Relaxed structures: Im-3m K(110) on P63/mmc Ti2GaN(10-10)

6 cells of K(110) on 3 of Ti2GaN(10-10), with [1-1-1] along [1-210]; the film is strained by +1.9% and −2.3% in the plane and −0.4% along its normal. The learned potential PET-MAD placed the film on the substrate, for up to three pairs of terminations. DFT then relaxed up to 6 Å on each side of the interface, with the rest of the substrate held and the rest of the film rigid, and the same atoms of each slab alone.

The interface (Ga30K24N30Ti60), relaxed in r2SCAN+rVV10:
144
Lattice="8.9791 0 0 0 13.2433 0 0 0 40.32" pbc="T T F"
Ga 0.007 9.93 6.862
Ga 3 9.93 6.862
Ga 5.993 9.93 6.862
Ti 1.498 7.808 7.708
Ti 4.491 7.808 7.708
Ti 7.484 7.808 7.708
Ti 1.502 12.052 7.709
Ti 4.495 12.052 7.709
Ti 7.488 12.052 7.709
N 0.002 0.014 8.323
N 2.995 0.014 8.323
N 5.988 0.014 8.323
N 0.002 6.602 8.325
N 2.995 6.602 8.325
N 5.988 6.602 8.325
Ti 1.498 1.103 9.24
Ti 4.491 1.103 9.24
Ti 7.484 1.103 9.24
Ti 1.499 5.517 9.242
Ti 4.492 5.517 9.242
Ti 7.485 5.517 9.242
Ga 1.498 9.933 9.347
Ga 4.491 9.933 9.347
Ga 7.484 9.933 9.347
Ga 0.007 3.312 9.934
Ga 3 3.312 9.934
Ga 5.993 3.312 9.934
Ti 2.992 7.764 10.149
Ti 5.985 7.764 10.149
Ti 8.978 7.764 10.149
Ti 0.001 12.1 10.149
Ti 2.994 12.1 10.149
Ti 5.987 12.1 10.149
N 1.498 0.034 10.988
N 4.491 0.034 10.988
N 7.484 0.034 10.988
N 1.497 6.587 10.987
N 4.49 6.587 10.987
N 7.483 6.587 10.987
Ga 0.002 9.932 11.813
Ga 2.995 9.932 11.813
Ga 5.988 9.932 11.813
Ti 0 1.167 11.851
Ti 2.993 1.167 11.851
Ti 5.986 1.167 11.851
Ti 0 5.453 11.85
Ti 2.993 5.453 11.85
Ti 5.987 5.453 11.85
Ga 1.496 3.311 12.692
Ga 4.49 3.311 12.692
Ga 7.483 3.311 12.692
Ti 1.496 7.78 12.692
Ti 4.49 7.78 12.692
Ti 7.483 7.78 12.692
Ti 1.496 12.085 12.692
Ti 4.49 12.085 12.692
Ti 7.483 12.085 12.692
N 0 0 13.556
N 2.993 0 13.556
N 5.986 0 13.556
N 0 6.622 13.556
N 2.993 6.622 13.556
N 5.986 6.622 13.556
Ti 4.49 1.15 14.435
Ti 1.497 1.151 14.432
Ti 7.481 1.151 14.433
Ti 1.498 5.471 14.431
Ti 4.49 5.472 14.433
Ti 7.482 5.471 14.431
Ga 1.495 9.935 14.43
Ga 4.49 9.934 14.433
Ga 7.484 9.934 14.431
Ga 0.001 3.312 15.281
Ga 2.997 3.311 15.288
Ga 5.983 3.313 15.289
Ti 0.001 7.786 15.265
Ti 2.993 7.786 15.267
Ti 5.986 7.785 15.265
Ti 2.994 12.083 15.271
Ti 5.987 12.082 15.273
Ti 8.978 12.082 15.271
N 1.498 6.641 16.142
N 4.489 6.649 16.145
N 7.484 6.639 16.139
N 1.497 13.227 16.144
N 7.482 13.223 16.146
N 4.489 13.217 16.153
Ti 2.996 1.152 16.998
Ti 5.984 1.151 16.994
Ti 8.978 1.16 16.989
Ti 0.002 5.466 16.989
Ti 2.997 5.471 16.994
Ti 5.983 5.478 16.998
Ga 0.006 9.935 17.076
Ga 2.986 9.936 17.073
Ga 5.993 9.934 17.068
Ga 1.501 3.312 17.807
Ga 4.496 3.309 17.813
Ga 7.473 3.321 17.801
Ti 7.492 7.734 17.843
Ti 1.493 7.737 17.855
Ti 4.487 7.753 17.864
Ti 1.493 12.135 17.857
Ti 4.49 12.12 17.88
Ti 7.485 12.126 17.87
N 0 6.683 18.802
N 2.99 6.702 18.806
N 5.994 6.721 18.823
N 0.001 13.184 18.801
N 2.99 13.173 18.822
N 5.988 13.178 18.81
Ti 7.482 1.133 19.44
Ti 1.493 1.12 19.475
Ti 4.491 1.113 19.484
Ti 1.501 5.508 19.468
Ti 4.492 5.518 19.455
Ti 7.48 5.511 19.48
Ga 0.008 3.31 20.222
Ga 2.993 3.325 20.231
Ga 5.981 3.314 20.256
K 6.546 9.361 20.877
K 2.201 10.027 20.864
K 2.957 1.225 22.95
K 7.504 1.379 22.885
K 4.606 5.233 22.926
K 0.172 5.474 22.913
K 4.99 11.543 25.499
K 0.449 11.779 25.85
K 2.737 7.679 26.028
K 7.226 7.567 26.117
K 5.794 2.997 26.493
K 1.316 3.196 26.465
K 2.9 0.886 29.82
K 7.39 0.886 29.82
K 4.397 5.301 29.82
K 8.886 5.301 29.82
K 1.404 9.715 29.82
K 5.893 9.715 29.82
K 1.405 3.092 33.55
K 5.894 3.092 33.55
K 2.901 7.507 33.55
K 7.391 7.507 33.55
K 4.398 11.921 33.55
K 8.887 11.921 33.55

The strained slab of Im-3m K(110) alone (K24), relaxed in r2SCAN+rVV10:
24
Lattice="8.9791 0 0 0 13.2433 0 0 0 25.6" pbc="T T F"
K 2.674 0.732 7.223
K 7.163 0.745 7.224
K 4.184 5.138 7.232
K 8.669 5.149 7.21
K 1.155 9.566 7.222
K 5.641 9.576 7.236
K 1.437 3.144 10.954
K 5.928 3.126 10.959
K 7.403 7.534 10.952
K 2.907 7.567 10.96
K 4.411 11.971 10.96
K 8.898 11.963 10.962
K 2.905 0.93 14.659
K 7.394 0.93 14.659
K 4.402 5.344 14.659
K 8.891 5.344 14.659
K 1.409 9.759 14.659
K 5.898 9.759 14.659
K 1.41 3.136 18.39
K 5.899 3.136 18.39
K 2.906 7.55 18.39
K 7.396 7.55 18.39
K 4.403 11.965 18.39
K 8.892 11.965 18.39
